Relaxed structures from a DFT study of interstitial O at the P core of the Lomer edge dislocation in GaP (F-43m)

They can include metastable forms and reference structures, such as a clean host or a free molecule. Learned potentials proposed many of the starting structures, and made any amorphous part.

The defect in the dipole's cell (Ga280OP280, charge -3, net moment 1 μB), relaxed in r2SCAN:
561
Lattice="19.1433 -19.3605 -1.9294 19.1434 19.3605 1.9258 0 0 15.4207" pbc="T T T"
Ga 19.184 -17.287 -0.009
P 21.202 -15.91 -0.003
P 17.413 -15.817 0.009
Ga 19.669 -11.758 0
Ga 23.498 -11.804 -0.005
Ga 15.91 -11.676 -0.002
Ga 12.143 -11.522 -0.003
P 25.492 -10.463 -0.007
P 21.602 -10.38 -0.002
P 10.207 -10.26 -0.001
P 14.074 -10.268 -0.002
P 17.821 -10.336 -0.001
Ga 8.295 -6.417 -0.001
Ga 12.12 -6.417 -0.002
Ga 15.874 -6.311 -0.002
Ga 19.601 -6.217 -0.003
Ga 23.463 -6.206 -0.004
Ga 27.391 -6.171 -0.01
Ga 31.311 -6.171 -0.01
P 10.207 -5.163 -0.002
P 6.46 -5.025 -0.002
P 13.956 -5.026 -0.002
P 17.658 -4.841 -0.002
P 21.473 -4.825 -0.001
P 25.362 -4.785 0.006
P 29.352 -4.778 -0.028
P 33.341 -4.784 0.004
Ga 8.999 -1.192 -0.003
Ga 11.418 -1.192 -0.003
Ga 5.333 -0.787 -0.002
Ga 15.083 -0.788 -0.004
Ga 1.482 -0.7 -0.002
Ga 18.934 -0.701 -0.004
Ga 22.868 -0.59 -0.003
Ga 35.834 -0.591 -0.005
Ga 27.63 -0.982 0.058
Ga 31.07 -0.981 0.057
O 29.351 -1.716 0.334
Ga 29.35 -3.122 1.76
P 18.795 -18.636 1.921
Ga 17.607 -14.485 1.934
Ga 21.404 -14.548 1.925
P 23.411 -13.201 1.923
P 19.561 -13.119 1.932
P 15.838 -12.993 1.929
Ga 10.207 -8.971 1.926
Ga 14.067 -8.975 1.926
Ga 17.827 -8.996 1.926
Ga 21.608 -8.991 1.926
Ga 25.487 -9.032 1.925
P 8.273 -7.707 1.927
P 12.141 -7.707 1.926
P 15.945 -7.628 1.926
P 19.692 -7.589 1.925
P 23.535 -7.614 1.926
P 27.409 -7.587 1.927
Ga 10.208 -3.883 1.926
Ga 6.579 -3.716 1.926
Ga 13.838 -3.717 1.926
Ga 17.461 -3.48 1.925
Ga 21.274 -3.437 1.921
Ga 25.146 -3.38 1.934
Ga 33.556 -3.38 1.934
P 8.454 -2.43 1.925
P 11.963 -2.431 1.926
P 4.926 -2.126 1.925
P 15.49 -2.127 1.924
P 19.268 -2.058 1.923
P 23.107 -2.013 1.912
P 35.595 -2.013 1.91
Ga 7.866 1.834 1.925
Ga 12.55 1.834 1.924
Ga 3.897 2.02 1.925
Ga 16.518 2.02 1.923
Ga 20.373 2.073 1.919
Ga 34.606 2.149 1.864
Ga 24.09 2.151 1.866
Ga 27.67 2.538 1.928
Ga 31.026 2.539 1.926
P 10.208 2.983 1.924
P 6 3.333 1.925
P 14.414 3.333 1.923
P 18.356 3.451 1.925
P 22.141 3.546 1.935
P 25.735 3.763 1.932
P 32.962 3.762 1.931
P 29.348 4.076 1.921
Ga 8.271 7.416 1.923
Ga 12.143 7.416 1.922
Ga 16.059 7.557 1.924
Ga 19.887 7.604 1.928
Ga 23.646 7.686 1.924
Ga 27.413 7.839 1.923
P 10.207 8.876 1.921
P 14.065 8.898 1.923
P 17.954 8.982 1.927
P 21.736 9.027 1.926
P 25.483 9.094 1.925
Ga 23.685 13.05 1.924
Ga 19.958 13.144 1.924
Ga 16.096 13.156 1.924
P 18.087 14.536 1.926
P 21.901 14.52 1.925
P 27.049 -2.023 2.059
P 31.653 -2.022 2.059
P 25.491 -10.469 3.849
Ga 27.405 -6.11 3.839
Ga 31.295 -6.11 3.839
P 21.468 -4.823 3.849
P 29.35 -4.653 3.772
Ga 22.833 -0.662 3.849
Ga 35.868 -0.661 3.846
P 20.764 0.725 3.849
P 24.616 0.835 3.833
P 34.083 0.833 3.833
Ga 25.655 5.083 3.849
Ga 33.044 5.082 3.849
Ga 29.35 5.338 3.839
Ga 18.285 15.923 3.849
Ga 19.167 -17.297 3.851
P 21.187 -15.916 3.852
P 17.376 -15.849 3.857
Ga 19.668 -11.759 3.857
Ga 23.496 -11.807 3.852
Ga 15.909 -11.672 3.855
Ga 12.142 -11.521 3.853
P 21.601 -10.38 3.854
P 10.207 -10.259 3.855
P 14.072 -10.266 3.854
P 17.821 -10.334 3.855
Ga 8.295 -6.417 3.854
Ga 12.12 -6.417 3.854
Ga 15.873 -6.312 3.854
Ga 19.598 -6.216 3.853
Ga 23.453 -6.213 3.86
P 10.207 -5.163 3.853
P 6.461 -5.025 3.854
P 13.954 -5.026 3.854
P 17.655 -4.84 3.853
P 25.341 -4.787 3.857
P 33.36 -4.787 3.856
Ga 8.998 -1.19 3.853
Ga 11.419 -1.191 3.854
Ga 5.326 -0.788 3.853
Ga 15.091 -0.788 3.852
Ga 1.469 -0.706 3.853
Ga 18.947 -0.706 3.851
Ga 26.707 -0.572 3.872
Ga 31.988 -0.57 3.871
P 7.429 0.516 3.852
P 12.986 0.515 3.852
P 3.526 0.672 3.853
P 16.889 0.673 3.85
P 28.224 1.262 3.852
P 30.473 1.263 3.85
Ga 10.208 4.452 3.851
Ga 6.157 4.716 3.853
Ga 14.259 4.716 3.852
Ga 18.155 4.813 3.853
Ga 21.951 4.876 3.862
P 8.251 5.967 3.85
P 12.165 5.967 3.85
P 16.146 6.159 3.852
P 19.996 6.243 3.859
P 23.719 6.369 3.857
P 27.421 6.56 3.852
P 31.279 6.559 3.851
Ga 10.207 10.325 3.851
Ga 14.07 10.329 3.855
Ga 17.949 10.371 3.854
Ga 21.731 10.366 3.853
Ga 25.49 10.386 3.852
P 16.022 11.749 3.854
P 23.613 11.734 3.853
P 12.148 11.774 3.857
P 19.866 11.773 3.853
Ga 22.099 15.88 3.853
P 20.291 17.303 3.85
Ga 29.349 -3.264 5.731
P 18.785 -18.642 5.781
Ga 21.396 -14.552 5.78
Ga 17.593 -14.499 5.784
P 23.406 -13.205 5.777
P 19.551 -13.127 5.78
P 15.834 -12.996 5.782
Ga 10.207 -8.97 5.783
Ga 14.066 -8.974 5.782
Ga 17.827 -8.994 5.781
Ga 21.606 -8.993 5.782
Ga 25.49 -9.029 5.771
Ga 29.351 -9.032 5.769
P 8.274 -7.706 5.782
P 12.141 -7.706 5.782
P 15.945 -7.628 5.782
P 19.692 -7.588 5.781
P 23.532 -7.618 5.784
P 27.413 -7.576 5.76
Ga 10.208 -3.883 5.781
Ga 6.576 -3.715 5.782
Ga 13.841 -3.716 5.781
Ga 17.471 -3.48 5.78
Ga 21.295 -3.447 5.779
Ga 25.229 -3.374 5.778
Ga 33.471 -3.373 5.776
P 8.453 -2.429 5.781
P 11.964 -2.431 5.781
P 4.919 -2.127 5.781
P 15.498 -2.128 5.78
P 19.287 -2.06 5.779
P 23.147 -2.029 5.781
P 35.556 -2.028 5.778
P 27.141 -1.924 5.786
P 31.56 -1.924 5.786
Ga 7.86 1.833 5.78
Ga 12.556 1.833 5.779
Ga 3.886 2.016 5.781
Ga 16.53 2.017 5.779
Ga 20.391 2.064 5.779
Ga 24.158 2.123 5.776
Ga 34.541 2.123 5.775
Ga 27.699 2.553 5.772
Ga 30.999 2.552 5.771
P 10.208 2.982 5.779
P 5.992 3.331 5.78
P 14.422 3.331 5.779
P 18.371 3.445 5.78
P 22.181 3.513 5.785
P 25.758 3.766 5.781
P 32.941 3.764 5.78
P 29.349 4.105 5.777
Ga 8.271 7.413 5.778
Ga 12.144 7.413 5.778
Ga 16.063 7.553 5.78
Ga 19.889 7.604 5.784
Ga 23.648 7.689 5.782
Ga 27.415 7.84 5.779
P 10.208 8.872 5.777
P 14.069 8.891 5.778
P 17.956 8.982 5.781
P 21.736 9.028 5.782
P 25.484 9.095 5.781
Ga 23.686 13.05 5.781
Ga 16.105 13.148 5.789
Ga 19.96 13.145 5.78
P 18.09 14.538 5.777
P 21.903 14.521 5.78
Ga 19.162 -17.298 7.713
P 21.184 -15.918 7.707
P 17.373 -15.849 7.71
Ga 19.667 -11.76 7.705
Ga 23.496 -11.807 7.702
Ga 15.908 -11.672 7.709
Ga 12.142 -11.521 7.713
P 25.49 -10.467 7.697
P 21.6 -10.383 7.706
P 10.207 -10.259 7.71
P 14.072 -10.267 7.71
P 17.821 -10.334 7.708
Ga 8.294 -6.417 7.71
Ga 12.121 -6.417 7.71
Ga 15.876 -6.31 7.709
Ga 19.603 -6.217 7.709
Ga 23.464 -6.206 7.707
Ga 31.314 -6.151 7.689
Ga 27.389 -6.149 7.69
P 10.208 -5.162 7.709
P 6.459 -5.024 7.71
P 13.957 -5.025 7.709
P 17.661 -4.84 7.708
P 21.477 -4.825 7.709
P 25.365 -4.779 7.707
P 33.337 -4.778 7.705
P 29.353 -4.702 7.67
Ga 8.998 -1.189 7.708
Ga 11.42 -1.19 7.708
Ga 5.321 -0.789 7.709
Ga 15.095 -0.789 7.708
Ga 1.461 -0.71 7.71
Ga 18.956 -0.711 7.709
Ga 22.845 -0.668 7.711
Ga 35.857 -0.668 7.709
Ga 26.775 -0.591 7.714
Ga 31.925 -0.591 7.714
P 7.426 0.514 7.707
P 12.989 0.514 7.707
P 3.519 0.669 7.709
P 16.896 0.669 7.707
P 20.773 0.72 7.709
P 24.65 0.804 7.716
P 34.05 0.803 7.714
P 28.229 1.284 7.708
P 30.47 1.283 7.706
Ga 10.208 4.45 7.706
Ga 6.153 4.714 7.707
Ga 14.262 4.715 7.706
Ga 18.161 4.809 7.709
Ga 21.96 4.863 7.71
Ga 25.658 5.08 7.71
Ga 33.041 5.079 7.709
Ga 29.349 5.343 7.71
P 8.248 5.964 7.705
P 12.166 5.965 7.704
P 16.152 6.156 7.706
P 20.004 6.237 7.707
P 23.721 6.366 7.708
P 27.419 6.562 7.709
P 31.279 6.561 7.709
Ga 14.069 10.331 7.7
Ga 17.953 10.367 7.71
Ga 21.732 10.367 7.708
Ga 25.492 10.387 7.709
P 16.026 11.742 7.712
P 23.614 11.734 7.709
P 12.147 11.783 7.688
P 19.866 11.773 7.708
Ga 18.264 15.914 7.707
Ga 22.089 15.881 7.707
P 20.273 17.301 7.706
P 18.782 -18.64 9.642
Ga 17.607 -14.485 9.63
Ga 21.402 -14.549 9.632
P 23.411 -13.203 9.63
P 19.561 -13.119 9.63
P 15.838 -12.993 9.634
Ga 10.207 -8.971 9.638
Ga 14.068 -8.975 9.638
Ga 17.828 -8.995 9.636
Ga 21.607 -8.992 9.633
Ga 25.485 -9.038 9.625
P 8.273 -7.707 9.637
P 12.141 -7.707 9.637
P 15.946 -7.628 9.636
P 19.693 -7.588 9.637
P 23.536 -7.615 9.633
P 27.409 -7.593 9.615
Ga 10.208 -3.882 9.637
Ga 6.575 -3.715 9.637
Ga 13.842 -3.715 9.636
Ga 17.474 -3.48 9.636
Ga 21.301 -3.445 9.638
Ga 25.238 -3.375 9.638
Ga 33.463 -3.376 9.637
Ga 29.349 -3.26 9.598
P 8.452 -2.429 9.636
P 11.965 -2.43 9.636
P 4.916 -2.128 9.637
P 15.5 -2.128 9.636
P 19.291 -2.061 9.638
P 23.155 -2.029 9.639
P 35.548 -2.029 9.638
P 27.156 -1.933 9.64
P 31.545 -1.933 9.639
Ga 7.859 1.832 9.635
Ga 12.557 1.832 9.634
Ga 3.884 2.015 9.637
Ga 16.532 2.016 9.636
Ga 20.395 2.063 9.642
Ga 27.695 2.552 9.644
Ga 31.002 2.552 9.64
P 10.208 2.98 9.633
P 5.991 3.329 9.634
P 14.424 3.33 9.633
P 18.375 3.443 9.636
P 22.182 3.515 9.635
P 25.755 3.766 9.639
P 32.943 3.765 9.637
P 29.349 4.102 9.642
Ga 8.27 7.413 9.63
Ga 12.144 7.414 9.629
Ga 16.062 7.554 9.631
Ga 19.891 7.602 9.633
Ga 23.648 7.689 9.636
Ga 27.415 7.84 9.639
P 10.207 8.873 9.625
P 14.067 8.894 9.626
P 17.957 8.979 9.635
P 21.736 9.028 9.635
P 25.485 9.095 9.636
Ga 19.956 13.144 9.636
Ga 23.684 13.051 9.636
Ga 16.095 13.155 9.636
P 18.083 14.537 9.636
P 21.898 14.522 9.636
Ga 24.158 2.119 9.659
Ga 34.538 2.117 9.657
Ga 27.381 -6.156 11.538
Ga 31.319 -6.156 11.538
P 29.35 -4.74 11.501
P 12.15 11.767 11.545
Ga 19.182 -17.288 11.568
P 21.201 -15.911 11.561
P 17.413 -15.816 11.556
Ga 19.669 -11.759 11.561
Ga 23.497 -11.808 11.557
Ga 15.91 -11.676 11.566
Ga 12.143 -11.522 11.567
P 25.491 -10.47 11.553
P 21.603 -10.381 11.56
P 10.207 -10.261 11.565
P 14.074 -10.268 11.565
P 17.821 -10.336 11.563
Ga 8.294 -6.417 11.565
Ga 12.121 -6.417 11.564
Ga 15.876 -6.311 11.564
Ga 19.604 -6.215 11.565
Ga 23.462 -6.206 11.561
P 10.207 -5.163 11.564
P 6.459 -5.025 11.564
P 13.957 -5.026 11.563
P 17.66 -4.84 11.564
P 21.477 -4.821 11.568
P 25.361 -4.78 11.565
P 33.34 -4.78 11.563
Ga 8.998 -1.189 11.564
Ga 11.42 -1.19 11.563
Ga 5.321 -0.788 11.565
Ga 15.096 -0.788 11.563
Ga 1.458 -0.707 11.569
Ga 18.958 -0.707 11.567
Ga 22.857 -0.663 11.576
Ga 35.844 -0.662 11.573
Ga 26.766 -0.601 11.58
Ga 31.927 -0.598 11.577
P 7.427 0.515 11.563
P 12.989 0.514 11.563
P 3.52 0.67 11.566
P 16.895 0.672 11.564
P 20.777 0.721 11.57
P 24.642 0.83 11.599
P 34.057 0.825 11.597
P 28.228 1.268 11.567
P 30.468 1.27 11.564
Ga 10.208 4.45 11.559
Ga 6.156 4.715 11.56
Ga 14.259 4.715 11.559
Ga 18.156 4.812 11.561
Ga 21.95 4.877 11.557
Ga 25.655 5.083 11.569
Ga 33.044 5.082 11.568
Ga 29.349 5.337 11.578
P 8.25 5.965 11.558
P 12.165 5.965 11.557
P 16.147 6.158 11.558
P 19.996 6.243 11.558
P 23.718 6.369 11.561
P 27.421 6.56 11.566
P 31.278 6.559 11.565
Ga 10.207 10.317 11.553
Ga 14.073 10.322 11.554
Ga 17.95 10.37 11.561
Ga 21.73 10.366 11.563
Ga 25.49 10.386 11.565
P 16.021 11.747 11.561
P 23.612 11.734 11.563
P 19.864 11.774 11.564
Ga 18.258 15.915 11.566
Ga 22.085 15.881 11.564
P 20.269 17.3 11.566
Ga 29.349 -3.353 13.445
P 27.218 -2.039 13.421
P 31.483 -2.036 13.419
P 18.818 -18.634 13.49
Ga 17.614 -14.483 13.492
Ga 21.407 -14.545 13.489
P 23.414 -13.199 13.488
P 19.566 -13.115 13.491
P 15.837 -12.998 13.492
Ga 10.207 -8.971 13.492
Ga 14.068 -8.975 13.492
Ga 17.828 -8.997 13.491
Ga 21.608 -8.992 13.489
Ga 25.485 -9.037 13.48
P 8.273 -7.708 13.492
P 12.141 -7.708 13.491
P 15.946 -7.628 13.491
P 19.693 -7.59 13.49
P 23.535 -7.615 13.488
P 27.407 -7.595 13.473
Ga 10.208 -3.883 13.491
Ga 6.575 -3.716 13.491
Ga 13.842 -3.716 13.49
Ga 17.475 -3.479 13.491
Ga 21.31 -3.435 13.498
Ga 25.238 -3.375 13.505
Ga 33.464 -3.374 13.502
P 8.452 -2.43 13.49
P 11.965 -2.431 13.49
P 4.918 -2.128 13.492
P 15.499 -2.128 13.491
P 19.29 -2.06 13.494
P 23.162 -2.018 13.509
P 35.541 -2.017 13.507
Ga 7.865 1.834 13.489
Ga 12.55 1.834 13.489
Ga 3.896 2.02 13.491
Ga 16.518 2.02 13.489
Ga 20.375 2.073 13.496
Ga 27.667 2.541 13.489
Ga 31.028 2.541 13.488
P 10.207 2.984 13.488
P 6 3.333 13.489
P 14.414 3.333 13.489
P 18.356 3.451 13.489
P 22.141 3.547 13.484
P 25.733 3.764 13.488
P 32.965 3.763 13.487
P 29.348 4.076 13.497
Ga 8.271 7.411 13.485
Ga 12.144 7.411 13.485
Ga 16.061 7.553 13.486
Ga 19.887 7.604 13.488
Ga 23.647 7.685 13.493
Ga 27.414 7.839 13.494
P 10.208 8.87 13.482
P 14.068 8.89 13.483
P 17.954 8.981 13.488
P 21.736 9.026 13.49
P 25.483 9.093 13.492
Ga 19.955 13.146 13.493
Ga 23.683 13.05 13.491
Ga 16.096 13.155 13.489
P 18.082 14.54 13.496
P 21.898 14.521 13.491
Ga 34.607 2.148 13.551
Ga 24.089 2.151 13.551
P 7.434 0.517 15.418
P 12.981 0.516 15.417
P 3.538 0.673 15.419
P 16.877 0.674 15.416
P 20.74 0.727 15.418
P 24.631 0.876 15.419
P 34.067 0.872 15.419
P 28.223 1.29 15.416
P 30.474 1.29 15.414
Ga 10.208 4.452 15.416
Ga 6.158 4.717 15.417
Ga 14.256 4.718 15.416
Ga 18.15 4.815 15.418
Ga 21.939 4.88 15.419
Ga 25.657 5.076 15.42
Ga 33.041 5.075 15.419
Ga 29.349 5.332 15.42
P 8.251 5.968 15.416
P 12.163 5.968 15.415
P 16.143 6.162 15.417
P 19.989 6.249 15.418
P 23.718 6.364 15.42
P 27.421 6.557 15.419
P 31.278 6.556 15.419
Ga 10.208 10.319 15.409
Ga 14.073 10.323 15.409
Ga 17.951 10.368 15.417
Ga 21.73 10.365 15.418
Ga 25.49 10.386 15.418
P 16.023 11.746 15.417
P 23.612 11.733 15.418
P 12.151 11.767 15.402
P 19.865 11.772 15.418
Ga 18.25 15.926 15.426
Ga 22.085 15.882 15.419
P 20.27 17.301 15.422
